Relaxed surfaces of GeBeAs2 (Pca21)

Miller indices refer to the conventional cell with roughly a = 6.6 Å, b = 7.6 Å, c = 12.6 Å. A slab's termination, or an adsorbate's site, needn't be the most stable one. Unless it was free, the lattice is the bulk crystal's, which may come from another functional.

A (010) slab (32 As, 16 Be and 16 Ge atoms), relaxed in r2SCAN:
64
Lattice="6.6167 0 0 0 12.5414 0 0 0 27.4437" pbc="T T F"
As 5.197 0.804 6.8
As 4.728 7.075 6.8
As 0.498 3.897 6.942
As 2.81 10.168 6.942
Be 5.177 2.887 7.448
Be 4.748 9.158 7.448
Ge 0.113 6.162 7.526
Ge 3.195 12.433 7.526
Be 6.03 0.043 8.835
As 3.913 4.03 8.836
Be 3.895 6.313 8.835
As 6.012 10.301 8.836
Ge 1.647 3.176 8.956
Ge 1.661 9.447 8.956
As 1.565 0.747 9.065
As 1.743 7.017 9.065
As 4.917 0.731 10.715
As 5.008 7.001 10.715
Be 2.768 0.035 10.889
Ge 4.968 3.16 10.865
Be 0.54 6.306 10.889
Ge 4.957 9.431 10.865
As 0.616 4.034 10.992
As 2.693 10.305 10.992
As 1.724 0.924 12.676
As 1.584 7.194 12.676
Ge 6.07 0.04 12.75
Be 1.656 3.168 12.783
Ge 3.855 6.311 12.75
Be 1.652 9.439 12.783
As 3.797 3.865 12.87
As 6.128 10.136 12.87
As 0.488 3.865 14.574
As 2.82 10.136 14.574
Ge 2.761 0.04 14.693
Be 4.964 3.168 14.661
Ge 0.547 6.311 14.693
Be 4.961 9.439 14.661
As 5.033 0.924 14.768
As 4.892 7.194 14.768
As 3.924 4.034 16.452
As 6.001 10.305 16.452
Be 6.077 0.035 16.554
Ge 1.66 3.16 16.579
Be 3.848 6.306 16.554
Ge 1.648 9.431 16.579
As 1.609 0.731 16.729
As 1.699 7.001 16.729
As 4.873 0.747 18.379
As 5.052 7.017 18.379
Ge 4.956 3.176 18.488
Ge 4.969 9.447 18.488
Be 2.722 0.043 18.609
As 0.605 4.03 18.608
Be 0.586 6.313 18.609
As 2.704 10.301 18.608
Ge 3.421 6.162 19.918
Ge 6.504 12.433 19.918
Be 1.868 2.887 19.996
Be 1.44 9.158 19.996
As 3.807 3.897 20.502
As 6.118 10.168 20.502
As 1.889 0.804 20.644
As 1.42 7.075 20.644

A (110) slab (48 As, 24 Be and 24 Ge atoms), relaxed in r2SCAN:
96
Lattice="10.0908 0 0 0 12.5414 0 0 0 28.4431" pbc="T T F"
As 1.84 2.254 6.853
As 3.795 5.418 7.079
As 4.07 11.737 7.098
Be 2.14 0.183 7.419
As 6.07 8.621 7.642
Be 3.58 3.275 7.683
Be 4.084 9.668 7.754
As 8.205 2.3 7.951
Ge 5.664 6.362 8.193
As 0.137 5.555 8.391
Ge 0.351 3.115 8.521
As 0.337 11.88 8.45
Be 8.406 0.228 8.62
Ge 2.394 6.152 8.982
As 2.598 8.621 9.007
Ge 0.437 9.546 8.971
Ge 4.622 12.49 9.289
As 4.565 2.396 9.427
Ge 6.863 3.043 9.809
Ge 6.811 9.405 9.821
As 6.906 11.825 9.9
As 6.917 5.479 10.003
Be 9.069 6.182 10.206
As 8.988 8.456 10.392
Ge 1.094 0.03 10.748
As 1.074 2.464 10.798
Be 3.208 3.1 11.097
As 3.34 5.35 11.099
Be 3.218 9.41 11.114
As 3.29 11.641 11.189
Be 5.373 6.242 11.511
As 5.262 8.518 11.479
As 7.663 2.237 11.972
Be 7.533 12.514 11.966
As 9.67 5.338 12.212
As 9.581 11.631 12.332
Be 9.703 3.095 12.365
Be 9.735 9.396 12.372
As 1.748 8.674 12.647
Ge 1.783 6.223 12.742
As 3.887 2.244 13.064
Be 3.926 12.518 13.172
As 6.047 11.818 13.489
Ge 6.09 3.115 13.589
As 5.963 5.546 13.578
Ge 6.081 9.393 13.596
Ge 8.261 6.233 13.989
As 8.368 8.679 14.006
As 0.211 2.409 14.437
Ge 0.317 12.504 14.454
Ge 2.498 3.122 14.847
Ge 2.489 9.386 14.854
As 2.616 11.817 14.865
As 2.532 5.547 14.954
Be 4.653 6.248 15.271
As 4.692 8.515 15.379
Ge 6.796 12.494 15.701
As 6.831 2.403 15.796
Be 8.934 3.125 16.071
As 9.088 5.36 16.111
Be 8.966 9.366 16.078
As 8.999 11.609 16.231
Be 1.046 6.243 16.477
As 0.916 8.508 16.471
Be 3.206 12.513 16.932
As 3.317 2.247 16.964
Be 5.361 3.139 17.329
As 5.289 5.37 17.254
Be 5.371 9.371 17.346
As 5.238 11.62 17.344
As 7.505 8.734 17.645
Ge 7.485 6.3 17.695
As 9.681 2.185 18.051
Be 9.6 12.452 18.237
As 1.662 11.75 18.44
As 1.672 5.554 18.543
Ge 1.768 3.134 18.623
Ge 1.716 9.314 18.634
As 4.014 8.667 19.016
Ge 3.956 6.219 19.154
As 5.981 2.351 19.436
Ge 8.142 3.275 19.472
Ge 6.185 12.422 19.461
Be 0.173 6.499 19.823
Ge 8.228 9.386 19.922
As 8.242 5.609 19.993
As 8.442 11.826 20.052
Ge 2.915 0.091 20.25
As 0.374 8.571 20.492
Be 4.495 3.397 20.689
As 2.509 2.35 20.801
Be 4.999 9.546 20.76
Be 6.439 6.454 21.024
As 4.509 5.466 21.345
As 4.784 11.689 21.364
As 6.739 8.525 21.59

A (100) slab (32 As, 16 Be and 16 Ge atoms), relaxed in r2SCAN:
64
Lattice="7.6186 0 0 0 12.5414 0 0 0 26.1594" pbc="T T F"
As 2.743 8.593 6.807
As 6.691 8.722 6.952
Be 2.847 6.58 7.51
Ge 6.557 6.507 7.551
Ge 4.726 2.934 7.682
As 4.641 11.865 7.909
As 1.023 5.37 8.032
Be 1.007 9.348 7.988
Ge 4.602 9.44 8.056
As 4.582 5.403 8.221
As 1.06 11.486 8.482
Be 0.882 3.229 8.62
As 2.776 2.255 9.137
Be 2.878 12.521 9.202
Ge 6.602 12.476 9.19
As 6.612 2.382 9.253
Be 4.771 6.285 10.331
As 0.847 8.763 10.253
Ge 0.958 6.28 10.356
As 4.862 8.543 10.35
Ge 2.85 3.112 11.405
Be 6.662 3.111 11.396
As 6.549 5.366 11.365
Ge 2.882 9.402 11.429
Be 6.637 9.401 11.423
As 2.97 11.827 11.373
As 2.985 5.547 11.503
As 6.54 11.625 11.511
Be 4.77 0.011 12.538
As 4.872 2.267 12.463
Ge 0.934 12.518 12.526
As 0.827 2.425 12.593
Ge 6.685 6.247 13.633
Be 2.849 6.281 13.622
As 6.791 8.696 13.567
As 2.746 8.537 13.696
As 1.079 5.355 14.648
Be 0.981 3.131 14.737
Ge 4.737 3.131 14.731
As 4.634 11.818 14.657
As 4.648 5.556 14.786
Be 0.957 9.382 14.764
Ge 4.768 9.383 14.754
As 1.069 11.637 14.794
Be 2.848 0.014 15.828
Ge 6.661 0.01 15.804
As 2.757 2.272 15.809
As 6.772 2.492 15.906
As 1.007 8.653 16.907
Ge 1.017 6.206 16.969
Be 4.741 6.25 16.958
As 4.843 8.526 17.022
Be 6.737 9.5 17.54
As 6.559 5.215 17.677
As 3.036 11.674 17.938
Ge 3.017 3.169 18.104
As 6.595 11.641 18.128
Be 6.612 3.078 18.171
As 2.977 5.594 18.251
Ge 2.893 9.205 18.477
Ge 1.062 0.236 18.608
Be 4.772 0.309 18.649
As 0.928 2.451 19.207
As 4.875 2.322 19.353

A (001) slab (16 As, 8 Be and 8 Ge atoms), relaxed in r2SCAN with the first 16 atoms held:
32
Lattice="6.6167 0 0 0 7.6186 0 0 0 24.1681" pbc="T T F"
As 5.033 1.062 10.057
As 1.725 6.557 10.057
As 1.597 2.969 10.252
As 4.906 4.649 10.252
Ge 2.766 0.95 10.94
Be 6.079 2.852 10.947
Be 2.771 4.766 10.947
Ge 6.074 6.669 10.94
As 6.009 2.75 13.221
As 2.701 4.869 13.221
As 2.821 0.847 13.387
As 6.13 6.772 13.387
Be 4.963 0.949 14.083
Ge 1.656 2.856 14.096
Ge 4.964 4.763 14.096
Be 1.655 6.67 14.083
As 3.887 2.806 6.786
As 0.579 4.812 6.786
As 0.472 0.835 7.44
As 3.781 6.783 7.44
Be 4.927 1.039 7.73
Be 1.618 6.58 7.73
Ge 1.685 2.895 7.79
Ge 4.994 4.724 7.79
As 4.932 0.956 16.36
As 1.624 6.663 16.36
As 1.667 2.904 16.537
As 4.975 4.714 16.537
Be 3.864 2.82 16.697
Be 0.556 4.799 16.697
Ge 0.497 0.929 17.5
Ge 3.806 6.69 17.5

A (320) slab (96 As, 48 Be and 48 Ge atoms), relaxed in r2SCAN:
192
Lattice="12.5414 0 0 0 26.4104 0 0 0 25.584" pbc="T T F"
As 11.725 1.59 6.792
As 5.418 1.873 6.835
As 11.875 21.374 6.856
As 5.526 21.701 6.853
As 2.216 23.755 6.905
As 2.239 3.814 6.992
As 8.648 19.12 6.999
As 8.623 25.931 6.956
Be 9.656 1.464 7.443
Ge 9.561 21.28 7.362
Be 3.278 1.962 7.451
Be 0.165 3.427 7.492
Ge 3.237 21.712 7.516
Ge 6.433 19.638 7.581
Be 0.124 23.32 7.556
Ge 6.369 26.247 7.562
As 11.744 11.498 8.711
As 5.394 11.705 8.703
As 8.623 15.965 8.69
Ge 12.464 0.637 8.845
As 11.868 4.998 8.847
As 5.553 5.202 8.814
As 2.293 7.277 8.751
As 8.643 9.406 8.841
As 2.253 13.694 8.804
As 11.687 17.934 8.819
Ge 3.112 4.973 8.906
As 2.375 0.686 8.978
As 8.619 2.677 8.961
Ge 6.151 2.877 8.991
As 5.367 18.003 8.957
Be 9.465 18.043 9.028
Ge 12.33 20.198 9.01
Be 6.231 22.542 8.955
As 11.799 24.685 9.02
Ge 3.048 24.777 8.998
Ge 9.381 24.785 8.965
As 2.287 20.275 9.115
As 8.487 22.524 9.101
As 5.484 24.667 9.113
Ge 9.534 4.813 9.338
Be 9.647 11.379 9.322
Be 6.585 16.161 9.335
Be 0.223 6.952 9.386
Ge 6.38 9.669 9.439
Be 3.266 11.83 9.366
Be 0.149 13.381 9.376
Be 3.259 18.351 9.366
Ge 3.063 14.782 10.749
As 11.801 14.933 10.72
Ge 9.362 14.954 10.734
Be 6.171 5.969 10.837
Ge 3.044 8.225 10.838
Ge 12.464 10.555 10.773
As 8.691 12.617 10.848
Ge 6.257 12.672 10.801
As 2.196 17.079 10.774
Be 12.435 17.105 10.766
As 8.709 19.307 10.755
As 5.339 21.536 10.775
As 5.342 1.546 10.884
Be 3.097 1.671 10.912
Be 9.396 1.668 10.914
As 11.817 8.185 10.925
Ge 9.393 8.292 10.871
As 2.378 10.553 10.92
As 5.512 14.987 10.875
Ge 6.269 19.282 10.948
Be 9.374 21.441 10.928
Be 3.1 21.485 10.926
As 11.606 21.604 10.892
As 2.219 23.546 10.924
Be 12.491 23.671 10.921
Be 6.227 25.888 10.909
As 8.496 26.007 10.873
As 11.632 1.583 10.963
Ge 0.027 3.825 10.96
As 2.462 3.827 10.994
As 8.449 6.039 11.026
As 5.479 8.133 11.005
As 2.247 0.661 12.73
As 8.669 2.789 12.705
As 5.345 5.023 12.704
As 5.354 11.466 12.749
As 11.79 24.883 12.678
Be 12.525 0.611 12.792
Ge 6.214 2.753 12.815
Be 3.101 4.934 12.83
Be 9.386 4.912 12.825
As 11.625 5.073 12.835
As 2.24 7.029 12.805
Be 12.514 7.162 12.823
Be 6.243 9.377 12.761
As 8.511 9.511 12.779
Be 3.115 11.627 12.759
Be 9.372 11.606 12.754
Ge 12.484 13.786 12.769
Be 6.255 15.929 12.792
As 11.8 18.011 12.754
Ge 3.092 18.136 12.78
Ge 9.372 18.137 12.778
Ge 12.471 20.346 12.781
As 2.377 20.466 12.797
As 8.648 22.483 12.787
Ge 6.2 22.604 12.803
Ge 3.101 24.813 12.806
Ge 9.362 24.814 12.804
As 5.529 24.939 12.83
As 11.616 11.516 12.88
As 2.399 13.751 12.879
As 8.517 15.879 12.854
As 5.519 18.066 12.906
As 11.75 8.406 14.579
As 2.178 10.5 14.558
Ge 6.298 12.715 14.624
As 8.732 12.712 14.59
As 5.361 14.956 14.621
Ge 12.539 23.667 14.636
As 11.782 1.552 14.709
As 2.42 3.923 14.736
As 8.649 5.986 14.664
Ge 3.123 8.247 14.713
Ge 9.314 8.314 14.746
As 5.546 8.354 14.659
Be 12.441 10.571 14.746
Be 3.125 14.871 14.67
Be 9.368 14.868 14.672
As 11.613 14.993 14.7
As 2.225 16.943 14.711
Be 12.498 17.062 14.674
Be 6.22 19.279 14.663
As 8.489 19.403 14.66
As 5.336 21.346 14.692
Be 3.104 21.508 14.656
Be 9.37 21.465 14.658
Ge 3.091 1.585 14.85
Ge 9.334 1.758 14.835
Ge 12.528 3.868 14.783
Ge 6.194 5.984 14.811
As 11.61 21.414 14.809
As 2.439 23.642 14.829
Be 6.164 25.845 14.817
As 8.466 25.87 14.81
As 5.531 1.607 14.863
Ge 0.109 6.87 16.145
Be 0.315 0.378 16.249
Be 6.42 3.158 16.208
Be 9.537 4.709 16.218
Be 6.494 9.587 16.198
Ge 3.264 11.727 16.245
Be 9.53 24.599 16.218
Be 3.376 5.161 16.262
As 11.755 18.282 16.471
As 2.216 20.426 16.483
As 8.558 22.675 16.469
Ge 12.422 13.662 16.593
As 2.348 13.862 16.623
As 8.645 15.854 16.606
Ge 3.11 18.165 16.619
Ge 9.319 18.173 16.586
As 5.528 18.265 16.564
Be 12.501 20.408 16.629
Ge 6.06 22.752 16.573
Be 3.194 24.907 16.556
As 11.638 24.947 16.627
As 2.372 7.133 16.743
As 5.598 11.541 16.736
Ge 9.382 11.566 16.678
Ge 6.193 15.902 16.739
As 8.524 2.845 16.78
As 8.563 9.263 16.833
As 11.823 11.337 16.77
As 5.417 25.015 16.765
As 2.352 0.574 16.894
As 11.664 4.834 16.881
As 5.473 5.041 16.873
Ge 0.098 16.703 18.022
Be 6.395 19.63 18.028
Ge 0.163 23.312 18.003
Be 6.436 13.112 18.092
Be 9.549 14.577 18.133
Be 3.385 15.076 18.141
Ge 9.508 21.237 18.068
Ge 3.29 21.67 18.222
As 8.509 12.726 18.592
As 2.352 17.019 18.628
As 2.377 23.83 18.585
As 11.689 14.667 18.749
As 8.487 19.195 18.679
As 11.796 21.249 18.731
As 5.604 21.576 18.728
As 5.454 14.949 18.792
